Relaxed surfaces of CZr2I2 (P3m1)

Miller indices refer to the conventional cell with roughly a = 3.6 Å, c = 10.3 Å. A slab's termination, or an adsorbate's site, needn't be the most stable one. Unless it was free, the lattice is the bulk crystal's, which may come from another functional.

A (0001) slab (2 C, 4 I and 4 Zr atoms), relaxed in r2SCAN+D4 with the first 4 atoms held:
10
Lattice="3.6116 0 0 -1.8058 3.1277 0 0 0 31.8314" pbc="T T F"
Zr 0 2.085 11.955
I 0 0 14.072
I 0 2.085 17.76
Zr 1.806 1.043 19.891
I 0 2.085 7.499
Zr 1.806 1.043 9.631
C 0 0 10.693
C 0 0 20.955
Zr 0 2.085 22.213
I 0 0 24.333
